Relaxed crystal structures

Ca35WN12Te18 (P1), relaxed in r2SCAN+rVV10:
{"group": "P1", "cell": {"a": 12.066, "b": 11.87, "c": 13.044, "alpha": 89.4, "beta": 90.22, "gamma": 119.75}, "sites": [["W", "1a", 0.0099, 0.1062, 0.351], ["Ca", "1a", 0.979, 0.8478, 0.6136], ["Ca", "1a", 0.8178, 0.8512, 0.3834], ["Ca", "1a", 0.1626, 0.1531, 0.6102], ["Ca", "1a", 0.164, 0.992, 0.3859], ["Ca", "1a", 0.8604, 0.0331, 0.6091], ["Ca", "1a", 0.827, 0.3489, 0.4518], ["Ca", "1a", 0.1721, 0.6437, 0.5483], ["Ca", "1a", 0.5325, 0.1765, 0.4553], ["Ca", "1a", 0.4645, 0.8276, 0.5488], ["Ca", "1a", 0.655, 0.4755, 0.453], ["Ca", "1a", 0.3579, 0.5313, 0.5478], ["Ca", "1a", 0.6912, 0.4957, 0.7143], ["Ca", "1a", 0.6437, 0.1721, 0.9534], ["Ca", "1a", 0.5102, 0.1994, 0.714], ["Ca", "1a", 0.8246, 0.4703, 0.9519], ["Ca", "1a", 0.8047, 0.3131, 0.7142], ["Ca", "1a", 0.5308, 0.3555, 0.9529], ["Ca", "1a", 0.49, 0.6891, 0.7868], ["Ca", "1a", 0.8404, 0.9784, 0.873], ["Ca", "1a", 0.1962, 0.5066, 0.7854], ["Ca", "1a", 0.1373, 0.1612, 0.8746], ["Ca", "1a", 0.3085, 0.8034, 0.7865], ["Ca", "1a", 0.0225, 0.8619, 0.8765], ["Ca", "1a", 0.3553, 0.8231, 0.0486], ["Ca", "1a", 0.295, 0.484, 0.2889], ["Ca", "1a", 0.1726, 0.5253, 0.0493], ["Ca", "1a", 0.485, 0.7917, 0.2884], ["Ca", "1a", 0.4666, 0.6386, 0.0494], ["Ca", "1a", 0.194, 0.6815, 0.2859], ["Ca", "1a", 0.1636, 0.0228, 0.1104], ["Ca", "1a", 0.5111, 0.3113, 0.217], ["Ca", "1a", 0.8574, 0.8351, 0.1096], ["Ca", "1a", 0.8054, 0.4888, 0.2142], ["Ca", "1a", 0.9758, 0.1432, 0.106], ["Ca", "1a", 0.6901, 0.19, 0.2179], ["N", "1a", 0.002, 0.0044, 0.2448], ["N", "1a", -0.0001, 0.0053, 0.7392], ["N", "1a", -0.0005, -0.0011, -0.0041], ["N", "1a", 0.0013, 0.016, 0.4796], ["N", "1a", 0.673, 0.3363, 0.5852], ["N", "1a", 0.6681, 0.3321, 0.0832], ["N", "1a", 0.672, 0.3332, 0.3335], ["N", "1a", 0.6667, 0.3341, 0.834], ["N", "1a", 0.3312, 0.6648, 0.9178], ["N", "1a", 0.3278, 0.6613, 0.4181], ["N", "1a", 0.3316, 0.6675, 0.6683], ["N", "1a", 0.3286, 0.6584, 0.1676], ["Te", "1a", 0.0428, 0.3372, 0.5836], ["Te", "1a", 0.963, 0.6752, 0.4126], ["Te", "1a", 0.6693, 0.7132, 0.5861], ["Te", "1a", 0.3583, 0.3034, 0.4268], ["Te", "1a", 0.2882, 0.9621, 0.5884], ["Te", "1a", 0.689, 0.0328, 0.4205], ["Te", "1a", 0.7077, 0.6679, 0.9145], ["Te", "1a", 0.6247, 0.0008, 0.7494], ["Te", "1a", 0.3322, 0.0409, 0.915], ["Te", "1a", -0.001, 0.6281, 0.7478], ["Te", "1a", 0.958, 0.2931, 0.9141], ["Te", "1a", 0.376, 0.3762, 0.751], ["Te", "1a", 0.3751, -0.0012, 0.246], ["Te", "1a", 0.2922, 0.3294, 0.0807], ["Te", "1a", -0.0025, 0.3502, 0.2604], ["Te", "1a", 0.6659, 0.9541, 0.0817], ["Te", "1a", 0.6256, 0.6225, 0.2456], ["Te", "1a", 0.0405, 0.7061, 0.0826]]}

Ca35WN12Te18 (P1), relaxed in r2SCANh:
{"group": "P1", "cell": {"a": 12.133, "b": 11.932, "c": 13.089, "alpha": 89.36, "beta": 90.24, "gamma": 119.74}, "sites": [["W", "1a", 0.0103, 0.1038, 0.3496], ["Ca", "1a", 0.9798, 0.8488, 0.6138], ["Ca", "1a", 0.8184, 0.8511, 0.3832], ["Ca", "1a", 0.1617, 0.1535, 0.6093], ["Ca", "1a", 0.1648, 0.9922, 0.3863], ["Ca", "1a", 0.8608, 0.0331, 0.6078], ["Ca", "1a", 0.8263, 0.3474, 0.4515], ["Ca", "1a", 0.1725, 0.6435, 0.5485], ["Ca", "1a", 0.5331, 0.1775, 0.4553], ["Ca", "1a", 0.4635, 0.8268, 0.549], ["Ca", "1a", 0.656, 0.475, 0.4529], ["Ca", "1a", 0.3575, 0.5317, 0.5477], ["Ca", "1a", 0.6907, 0.495, 0.7143], ["Ca", "1a", 0.6443, 0.1729, 0.9534], ["Ca", "1a", 0.5111, 0.1996, 0.7142], ["Ca", "1a", 0.8236, 0.47, 0.9519], ["Ca", "1a", 0.8044, 0.3137, 0.7144], ["Ca", "1a", 0.5311, 0.355, 0.9527], ["Ca", "1a", 0.4892, 0.6887, 0.7867], ["Ca", "1a", 0.8414, 0.979, 0.872], ["Ca", "1a", 0.1968, 0.5073, 0.7855], ["Ca", "1a", 0.137, 0.1602, 0.874], ["Ca", "1a", 0.3089, 0.803, 0.7866], ["Ca", "1a", 0.0221, 0.862, 0.8766], ["Ca", "1a", 0.3546, 0.8221, 0.0489], ["Ca", "1a", 0.2947, 0.4838, 0.2885], ["Ca", "1a", 0.1734, 0.5255, 0.0492], ["Ca", "1a", 0.4837, 0.7904, 0.2886], ["Ca", "1a", 0.4662, 0.6389, 0.0496], ["Ca", "1a", 0.1941, 0.6805, 0.286], ["Ca", "1a", 0.1625, 0.0224, 0.1101], ["Ca", "1a", 0.5123, 0.3119, 0.2171], ["Ca", "1a", 0.8573, 0.8358, 0.1087], ["Ca", "1a", 0.8051, 0.4877, 0.2142], ["Ca", "1a", 0.9758, 0.1425, 0.1055], ["Ca", "1a", 0.6894, 0.1898, 0.2182], ["N", "1a", 0.0002, 0.0027, 0.2432], ["N", "1a", 0, 0.0056, 0.7384], ["N", "1a", -0.0005, -0.0011, -0.005], ["N", "1a", 0.0019, 0.0158, 0.4787], ["N", "1a", 0.6732, 0.3362, 0.5853], ["N", "1a", 0.6682, 0.332, 0.0832], ["N", "1a", 0.6724, 0.333, 0.3334], ["N", "1a", 0.6667, 0.3341, 0.8341], ["N", "1a", 0.3313, 0.6649, 0.9178], ["N", "1a", 0.3273, 0.6608, 0.4182], ["N", "1a", 0.3317, 0.6675, 0.6683], ["N", "1a", 0.3283, 0.6579, 0.1677], ["Te", "1a", 0.0418, 0.3374, 0.5849], ["Te", "1a", 0.9639, 0.6748, 0.413], ["Te", "1a", 0.6699, 0.7126, 0.5857], ["Te", "1a", 0.3601, 0.3052, 0.4272], ["Te", "1a", 0.2891, 0.963, 0.5884], ["Te", "1a", 0.6863, 0.031, 0.4207], ["Te", "1a", 0.7069, 0.6679, 0.9142], ["Te", "1a", 0.6257, 0.0009, 0.7492], ["Te", "1a", 0.332, 0.0398, 0.915], ["Te", "1a", -0.001, 0.6291, 0.748], ["Te", "1a", 0.9589, 0.2941, 0.9142], ["Te", "1a", 0.3752, 0.3755, 0.7508], ["Te", "1a", 0.374, -0.0014, 0.2456], ["Te", "1a", 0.2932, 0.3294, 0.0804], ["Te", "1a", -0.0027, 0.3488, 0.2601], ["Te", "1a", 0.6656, 0.9547, 0.0814], ["Te", "1a", 0.6269, 0.6234, 0.2453], ["Te", "1a", 0.0395, 0.7052, 0.0826]]}

Ca35RuN12Te18 (P1), relaxed in r2SCAN+rVV10:
{"group": "P1", "cell": {"a": 12.032, "b": 11.885, "c": 13.006, "alpha": 89.6, "beta": 90.18, "gamma": 119.79}, "sites": [["Ru", "1a", 0.0113, 0.1205, 0.3673], ["Ca", "1a", 0.9788, 0.846, 0.6133], ["Ca", "1a", 0.8287, 0.8628, 0.3802], ["Ca", "1a", 0.1621, 0.1492, 0.6122], ["Ca", "1a", 0.1513, 0.9929, 0.3811], ["Ca", "1a", 0.8605, 0.0306, 0.6123], ["Ca", "1a", 0.8266, 0.3501, 0.4517], ["Ca", "1a", 0.1719, 0.6427, 0.5475], ["Ca", "1a", 0.5308, 0.1756, 0.4538], ["Ca", "1a", 0.4654, 0.8272, 0.5484], ["Ca", "1a", 0.6522, 0.4745, 0.4525], ["Ca", "1a", 0.358, 0.5307, 0.5479], ["Ca", "1a", 0.6906, 0.495, 0.7141], ["Ca", "1a", 0.644, 0.1725, 0.9531], ["Ca", "1a", 0.509, 0.1981, 0.7137], ["Ca", "1a", 0.8254, 0.4704, 0.952], ["Ca", "1a", 0.8045, 0.3121, 0.7139], ["Ca", "1a", 0.5309, 0.3558, 0.9528], ["Ca", "1a", 0.4908, 0.689, 0.7864], ["Ca", "1a", 0.8404, 0.9788, 0.8772], ["Ca", "1a", 0.1958, 0.506, 0.7853], ["Ca", "1a", 0.1371, 0.1609, 0.8775], ["Ca", "1a", 0.3085, 0.8032, 0.7858], ["Ca", "1a", 0.022, 0.8621, 0.8776], ["Ca", "1a", 0.3553, 0.8241, 0.0484], ["Ca", "1a", 0.3016, 0.494, 0.289], ["Ca", "1a", 0.1725, 0.5259, 0.0497], ["Ca", "1a", 0.4879, 0.7968, 0.2879], ["Ca", "1a", 0.4676, 0.6401, 0.0493], ["Ca", "1a", 0.1948, 0.6852, 0.2863], ["Ca", "1a", 0.1635, 0.0232, 0.113], ["Ca", "1a", 0.5104, 0.3122, 0.2165], ["Ca", "1a", 0.8596, 0.837, 0.1141], ["Ca", "1a", 0.8057, 0.4904, 0.2146], ["Ca", "1a", 0.9777, 0.1421, 0.1155], ["Ca", "1a", 0.6892, 0.192, 0.2168], ["N", "1a", 0.0004, 0.01, 0.2534], ["N", "1a", -0.0002, 0.0036, 0.7432], ["N", "1a", 0.0002, -0.001, -0.0003], ["N", "1a", 0.0002, 0.0089, 0.4883], ["N", "1a", 0.6709, 0.3352, 0.5847], ["N", "1a", 0.6681, 0.3327, 0.0832], ["N", "1a", 0.6709, 0.3335, 0.3331], ["N", "1a", 0.6669, 0.3338, 0.8337], ["N", "1a", 0.3316, 0.6649, 0.9176], ["N", "1a", 0.3296, 0.663, 0.4176], ["N", "1a", 0.3316, 0.6665, 0.6677], ["N", "1a", 0.33, 0.6612, 0.1676], ["Te", "1a", 0.0427, 0.3334, 0.5794], ["Te", "1a", 0.9613, 0.6722, 0.4134], ["Te", "1a", 0.6689, 0.7124, 0.5842], ["Te", "1a", 0.3512, 0.3001, 0.4229], ["Te", "1a", 0.2884, 0.9606, 0.585], ["Te", "1a", 0.6931, 0.035, 0.4196], ["Te", "1a", 0.7083, 0.668, 0.916], ["Te", "1a", 0.6243, 0.0001, 0.7503], ["Te", "1a", 0.3323, 0.0411, 0.9155], ["Te", "1a", -0.0009, 0.6267, 0.748], ["Te", "1a", 0.9581, 0.2919, 0.9157], ["Te", "1a", 0.3759, 0.3759, 0.7513], ["Te", "1a", 0.3739, -0.0006, 0.2476], ["Te", "1a", 0.2922, 0.3303, 0.0827], ["Te", "1a", -0.0002, 0.3561, 0.2595], ["Te", "1a", 0.667, 0.9556, 0.0835], ["Te", "1a", 0.6263, 0.6247, 0.2478], ["Te", "1a", 0.041, 0.7071, 0.0831]]}

Ca35PdN12Te18 (P1), relaxed in r2SCAN:
{"group": "P1", "cell": {"a": 12.093, "b": 11.934, "c": 13.032, "alpha": 89.78, "beta": 90.14, "gamma": 119.79}, "sites": [["Pd", "1a", 0.0119, 0.1469, 0.3834], ["Ca", "1a", 0.9792, 0.8463, 0.6114], ["Ca", "1a", 0.8366, 0.8749, 0.3776], ["Ca", "1a", 0.1608, 0.1471, 0.6141], ["Ca", "1a", 0.1442, 0.9996, 0.3777], ["Ca", "1a", 0.8611, 0.0289, 0.6145], ["Ca", "1a", 0.8239, 0.3518, 0.4516], ["Ca", "1a", 0.1728, 0.6426, 0.5462], ["Ca", "1a", 0.5296, 0.1763, 0.453], ["Ca", "1a", 0.4654, 0.8272, 0.5486], ["Ca", "1a", 0.6509, 0.4755, 0.4518], ["Ca", "1a", 0.3594, 0.5317, 0.5478], ["Ca", "1a", 0.6899, 0.4945, 0.7138], ["Ca", "1a", 0.6446, 0.173, 0.9528], ["Ca", "1a", 0.5085, 0.1975, 0.7138], ["Ca", "1a", 0.8253, 0.47, 0.9514], ["Ca", "1a", 0.8028, 0.3109, 0.7132], ["Ca", "1a", 0.5316, 0.356, 0.9526], ["Ca", "1a", 0.4909, 0.6889, 0.7864], ["Ca", "1a", 0.8417, 0.9803, 0.8805], ["Ca", "1a", 0.1971, 0.5066, 0.7857], ["Ca", "1a", 0.1365, 0.1601, 0.8801], ["Ca", "1a", 0.3084, 0.8029, 0.7852], ["Ca", "1a", 0.0207, 0.862, 0.8773], ["Ca", "1a", 0.3551, 0.824, 0.0484], ["Ca", "1a", 0.3047, 0.4981, 0.2888], ["Ca", "1a", 0.174, 0.526, 0.0497], ["Ca", "1a", 0.4886, 0.7989, 0.2876], ["Ca", "1a", 0.4684, 0.6414, 0.0497], ["Ca", "1a", 0.1963, 0.6879, 0.2867], ["Ca", "1a", 0.1636, 0.0225, 0.1129], ["Ca", "1a", 0.5101, 0.3128, 0.2161], ["Ca", "1a", 0.8611, 0.8389, 0.116], ["Ca", "1a", 0.8039, 0.4916, 0.2147], ["Ca", "1a", 0.9809, 0.1401, 0.1265], ["Ca", "1a", 0.6885, 0.1931, 0.2166], ["N", "1a", -0.0005, 0.009, 0.2554], ["N", "1a", -0.0001, 0.003, 0.746], ["N", "1a", 0.0008, -0.0017, 0.0012], ["N", "1a", -0.0003, 0.0081, 0.4936], ["N", "1a", 0.6694, 0.3351, 0.5844], ["N", "1a", 0.6686, 0.3333, 0.083], ["N", "1a", 0.6697, 0.3343, 0.3326], ["N", "1a", 0.6669, 0.3334, 0.8332], ["N", "1a", 0.3316, 0.6647, 0.9173], ["N", "1a", 0.3308, 0.6644, 0.4175], ["N", "1a", 0.3308, 0.6653, 0.6674], ["N", "1a", 0.3304, 0.6624, 0.1676], ["Te", "1a", 0.0418, 0.3268, 0.5675], ["Te", "1a", 0.9612, 0.671, 0.4134], ["Te", "1a", 0.669, 0.7124, 0.5835], ["Te", "1a", 0.3493, 0.3004, 0.4216], ["Te", "1a", 0.2885, 0.9606, 0.5834], ["Te", "1a", 0.6929, 0.0363, 0.42], ["Te", "1a", 0.7081, 0.668, 0.9165], ["Te", "1a", 0.6244, -0.0004, 0.7511], ["Te", "1a", 0.3324, 0.0406, 0.9156], ["Te", "1a", -0.0011, 0.6249, 0.7465], ["Te", "1a", 0.9593, 0.2923, 0.9158], ["Te", "1a", 0.3748, 0.3754, 0.7517], ["Te", "1a", 0.3724, 0.0001, 0.2485], ["Te", "1a", 0.2935, 0.3312, 0.0833], ["Te", "1a", 0.0015, 0.3555, 0.264], ["Te", "1a", 0.6671, 0.9569, 0.0842], ["Te", "1a", 0.6277, 0.6275, 0.2491], ["Te", "1a", 0.0405, 0.7052, 0.0834]]}

Ca35NbN12Te18 (P1), relaxed in r2SCAN+rVV10:
{"group": "P1", "cell": {"a": 11.94, "b": 11.947, "c": 13.008, "alpha": 89.98, "beta": 89.99, "gamma": 120.05}, "sites": [["Nb", "1a", 0.0153, 0.1529, 0.3878], ["Ca", "1a", 0.9784, 0.8442, 0.6172], ["Ca", "1a", 0.8384, 0.8623, 0.3808], ["Ca", "1a", 0.1608, 0.1418, 0.6176], ["Ca", "1a", 0.138, 0.9808, 0.3801], ["Ca", "1a", 0.8626, 0.0261, 0.6191], ["Ca", "1a", 0.8269, 0.3557, 0.4518], ["Ca", "1a", 0.1736, 0.6445, 0.5473], ["Ca", "1a", 0.5294, 0.1723, 0.4521], ["Ca", "1a", 0.4717, 0.8266, 0.5474], ["Ca", "1a", 0.6422, 0.4692, 0.4522], ["Ca", "1a", 0.3556, 0.5292, 0.5466], ["Ca", "1a", 0.6898, 0.4937, 0.7142], ["Ca", "1a", 0.6445, 0.1735, 0.9524], ["Ca", "1a", 0.5065, 0.1961, 0.7146], ["Ca", "1a", 0.8272, 0.4709, 0.9521], ["Ca", "1a", 0.8042, 0.311, 0.7139], ["Ca", "1a", 0.5302, 0.3564, 0.9522], ["Ca", "1a", 0.4934, 0.6893, 0.7856], ["Ca", "1a", 0.8408, 0.9793, 0.8834], ["Ca", "1a", 0.196, 0.5064, 0.7852], ["Ca", "1a", 0.1374, 0.1607, 0.8824], ["Ca", "1a", 0.3105, 0.8035, 0.7855], ["Ca", "1a", 0.0223, 0.8634, 0.8813], ["Ca", "1a", 0.3557, 0.8252, 0.0481], ["Ca", "1a", 0.3043, 0.5007, 0.286], ["Ca", "1a", 0.1722, 0.5277, 0.0489], ["Ca", "1a", 0.4926, 0.8002, 0.2855], ["Ca", "1a", 0.4698, 0.6427, 0.0481], ["Ca", "1a", 0.1959, 0.6884, 0.2863], ["Ca", "1a", 0.1618, 0.0244, 0.1188], ["Ca", "1a", 0.5063, 0.3094, 0.2141], ["Ca", "1a", 0.8627, 0.8416, 0.1202], ["Ca", "1a", 0.804, 0.4924, 0.2151], ["Ca", "1a", 0.9799, 0.1401, 0.1291], ["Ca", "1a", 0.6905, 0.196, 0.2142], ["N", "1a", -0.0004, 0.0051, 0.2566], ["N", "1a", 0.0003, 0.0019, 0.7497], ["N", "1a", 0.001, 0, 0.0027], ["N", "1a", -0.0001, 0.0042, 0.4979], ["N", "1a", 0.6655, 0.3326, 0.5831], ["N", "1a", 0.6674, 0.3332, 0.0833], ["N", "1a", 0.6651, 0.3321, 0.3336], ["N", "1a", 0.6672, 0.3336, 0.8331], ["N", "1a", 0.3326, 0.6657, 0.9164], ["N", "1a", 0.3337, 0.6666, 0.417], ["N", "1a", 0.3335, 0.6666, 0.6663], ["N", "1a", 0.3322, 0.6649, 0.1668], ["Te", "1a", 0.0415, 0.3304, 0.5767], ["Te", "1a", 0.9576, 0.6672, 0.417], ["Te", "1a", 0.667, 0.7087, 0.5833], ["Te", "1a", 0.3216, 0.2851, 0.4125], ["Te", "1a", 0.2914, 0.9587, 0.5833], ["Te", "1a", 0.7181, 0.0442, 0.4133], ["Te", "1a", 0.7091, 0.6674, 0.9171], ["Te", "1a", 0.6247, 0, 0.7501], ["Te", "1a", 0.3334, 0.0414, 0.9172], ["Te", "1a", 0, 0.6256, 0.7488], ["Te", "1a", 0.9583, 0.2915, 0.9171], ["Te", "1a", 0.3756, 0.3755, 0.7496], ["Te", "1a", 0.3759, -0.0013, 0.2507], ["Te", "1a", 0.2926, 0.3334, 0.0824], ["Te", "1a", 0.0007, 0.3697, 0.2571], ["Te", "1a", 0.6668, 0.9578, 0.0839], ["Te", "1a", 0.624, 0.623, 0.2501], ["Te", "1a", 0.0414, 0.7083, 0.0847]]}

Ca35TaN12Te18 (P1), relaxed in r2SCAN+rVV10:
{"group": "P1", "cell": {"a": 12.025, "b": 11.915, "c": 13.036, "alpha": 89.83, "beta": 90.32, "gamma": 119.79}, "sites": [["Ta", "1a", -0.0245, 0.0951, 0.35], ["Ca", "1a", 0.9816, 0.8469, 0.6189], ["Ca", "1a", 0.8076, 0.8264, 0.3964], ["Ca", "1a", 0.1598, 0.1523, 0.6033], ["Ca", "1a", 0.1533, 0.9866, 0.3797], ["Ca", "1a", 0.8605, 0.0304, 0.6133], ["Ca", "1a", 0.8282, 0.351, 0.4519], ["Ca", "1a", 0.1736, 0.6433, 0.5477], ["Ca", "1a", 0.5331, 0.1745, 0.4535], ["Ca", "1a", 0.4682, 0.8271, 0.5476], ["Ca", "1a", 0.65, 0.4696, 0.4544], ["Ca", "1a", 0.3579, 0.5302, 0.5472], ["Ca", "1a", 0.691, 0.494, 0.7167], ["Ca", "1a", 0.6437, 0.1722, 0.9525], ["Ca", "1a", 0.5087, 0.1985, 0.713], ["Ca", "1a", 0.8256, 0.4697, 0.9532], ["Ca", "1a", 0.804, 0.3114, 0.7137], ["Ca", "1a", 0.5313, 0.3562, 0.9524], ["Ca", "1a", 0.4904, 0.6892, 0.7883], ["Ca", "1a", 0.839, 0.9768, 0.8769], ["Ca", "1a", 0.1963, 0.5068, 0.7843], ["Ca", "1a", 0.1368, 0.1582, 0.8711], ["Ca", "1a", 0.3092, 0.8038, 0.785], ["Ca", "1a", 0.0196, 0.8585, 0.8833], ["Ca", "1a", 0.3553, 0.8241, 0.0479], ["Ca", "1a", 0.2984, 0.4892, 0.2874], ["Ca", "1a", 0.1727, 0.528, 0.0478], ["Ca", "1a", 0.4899, 0.7944, 0.2857], ["Ca", "1a", 0.4681, 0.6409, 0.0485], ["Ca", "1a", 0.1967, 0.6847, 0.286], ["Ca", "1a", 0.1703, 0.0289, 0.1096], ["Ca", "1a", 0.5112, 0.3085, 0.2156], ["Ca", "1a", 0.8645, 0.8507, 0.1231], ["Ca", "1a", 0.8053, 0.4887, 0.2145], ["Ca", "1a", 0.9864, 0.1524, 0.1054], ["Ca", "1a", 0.6942, 0.1909, 0.2164], ["N", "1a", 0.031, 0.0241, 0.2468], ["N", "1a", -0.0008, 0.0042, 0.7394], ["N", "1a", 0.0012, 0.0015, -0.0029], ["N", "1a", -0.0074, 0.0085, 0.4773], ["N", "1a", 0.671, 0.3348, 0.5849], ["N", "1a", 0.6681, 0.3314, 0.0829], ["N", "1a", 0.6717, 0.3314, 0.3336], ["N", "1a", 0.6669, 0.3336, 0.8339], ["N", "1a", 0.3306, 0.6652, 0.9169], ["N", "1a", 0.3321, 0.6637, 0.4173], ["N", "1a", 0.3329, 0.6678, 0.667], ["N", "1a", 0.3302, 0.6605, 0.1671], ["Te", "1a", 0.0423, 0.3363, 0.5819], ["Te", "1a", 0.9617, 0.6713, 0.4154], ["Te", "1a", 0.6662, 0.7081, 0.5936], ["Te", "1a", 0.3526, 0.2986, 0.4217], ["Te", "1a", 0.2878, 0.9612, 0.5838], ["Te", "1a", 0.7028, 0.0365, 0.419], ["Te", "1a", 0.7093, 0.6682, 0.9193], ["Te", "1a", 0.6241, 0.0001, 0.7488], ["Te", "1a", 0.3328, 0.0407, 0.9134], ["Te", "1a", -0.0003, 0.6277, 0.7491], ["Te", "1a", 0.9588, 0.2932, 0.9123], ["Te", "1a", 0.3748, 0.3747, 0.7491], ["Te", "1a", 0.377, -0.002, 0.2483], ["Te", "1a", 0.2948, 0.3334, 0.0788], ["Te", "1a", -0.0027, 0.3608, 0.2566], ["Te", "1a", 0.6646, 0.955, 0.0794], ["Te", "1a", 0.6238, 0.6192, 0.2452], ["Te", "1a", 0.0409, 0.7093, 0.0858]]}

Ca35ZrN12Te18 (P1), relaxed in r2SCAN+rVV10:
{"group": "P1", "cell": {"a": 11.999, "b": 11.921, "c": 13.042, "alpha": 90.07, "beta": 89.77, "gamma": 119.93}, "sites": [["Zr", "1a", 0.0332, 0.142, 0.366], ["Ca", "1a", 0.9788, 0.8446, 0.6189], ["Ca", "1a", 0.8339, 0.8585, 0.3838], ["Ca", "1a", 0.1631, 0.1442, 0.6169], ["Ca", "1a", 0.1513, 0.9745, 0.389], ["Ca", "1a", 0.864, 0.0293, 0.613], ["Ca", "1a", 0.8261, 0.3515, 0.4508], ["Ca", "1a", 0.1742, 0.6435, 0.5477], ["Ca", "1a", 0.5299, 0.1722, 0.453], ["Ca", "1a", 0.4702, 0.8266, 0.5474], ["Ca", "1a", 0.6457, 0.4699, 0.4535], ["Ca", "1a", 0.3574, 0.5292, 0.5466], ["Ca", "1a", 0.691, 0.4946, 0.7143], ["Ca", "1a", 0.6439, 0.1737, 0.9519], ["Ca", "1a", 0.5091, 0.1979, 0.7143], ["Ca", "1a", 0.8259, 0.4715, 0.9522], ["Ca", "1a", 0.8051, 0.3122, 0.713], ["Ca", "1a", 0.5303, 0.3565, 0.9526], ["Ca", "1a", 0.4923, 0.6894, 0.7856], ["Ca", "1a", 0.8408, 0.9782, 0.8762], ["Ca", "1a", 0.1967, 0.5068, 0.7842], ["Ca", "1a", 0.1385, 0.1611, 0.8794], ["Ca", "1a", 0.3106, 0.8037, 0.7862], ["Ca", "1a", 0.0234, 0.863, 0.8814], ["Ca", "1a", 0.3548, 0.8253, 0.0484], ["Ca", "1a", 0.3026, 0.4956, 0.287], ["Ca", "1a", 0.1726, 0.5285, 0.048], ["Ca", "1a", 0.4893, 0.7983, 0.2867], ["Ca", "1a", 0.4682, 0.6419, 0.048], ["Ca", "1a", 0.1948, 0.6847, 0.2855], ["Ca", "1a", 0.1588, 0.0264, 0.119], ["Ca", "1a", 0.5074, 0.3106, 0.2155], ["Ca", "1a", 0.8571, 0.8406, 0.1151], ["Ca", "1a", 0.8034, 0.4914, 0.2147], ["Ca", "1a", 0.9735, 0.1434, 0.1107], ["Ca", "1a", 0.6886, 0.1938, 0.2153], ["N", "1a", -0.0074, 0.0106, 0.2516], ["N", "1a", 0.0008, 0.0029, 0.7464], ["N", "1a", -0.0008, 0.001, -0.0003], ["N", "1a", 0.0064, 0.0086, 0.4922], ["N", "1a", 0.6696, 0.3338, 0.584], ["N", "1a", 0.6669, 0.3332, 0.0831], ["N", "1a", 0.667, 0.3323, 0.3333], ["N", "1a", 0.6675, 0.3345, 0.8334], ["N", "1a", 0.3322, 0.6661, 0.9166], ["N", "1a", 0.3311, 0.6636, 0.417], ["N", "1a", 0.3336, 0.6667, 0.6669], ["N", "1a", 0.3309, 0.6636, 0.1663], ["Te", "1a", 0.0429, 0.3331, 0.578], ["Te", "1a", 0.9593, 0.6683, 0.4165], ["Te", "1a", 0.6696, 0.7111, 0.5847], ["Te", "1a", 0.338, 0.2912, 0.4201], ["Te", "1a", 0.2916, 0.9591, 0.5875], ["Te", "1a", 0.7032, 0.0372, 0.4156], ["Te", "1a", 0.7086, 0.6682, 0.9159], ["Te", "1a", 0.626, 0.001, 0.7488], ["Te", "1a", 0.3325, 0.0418, 0.9175], ["Te", "1a", 0.0004, 0.6268, 0.7494], ["Te", "1a", 0.9585, 0.2931, 0.9137], ["Te", "1a", 0.3764, 0.3763, 0.7507], ["Te", "1a", 0.3738, -0.0007, 0.2478], ["Te", "1a", 0.2918, 0.3326, 0.082], ["Te", "1a", -0.0011, 0.3673, 0.253], ["Te", "1a", 0.6649, 0.9572, 0.0811], ["Te", "1a", 0.6252, 0.6247, 0.2494], ["Te", "1a", 0.0399, 0.7098, 0.0851]]}
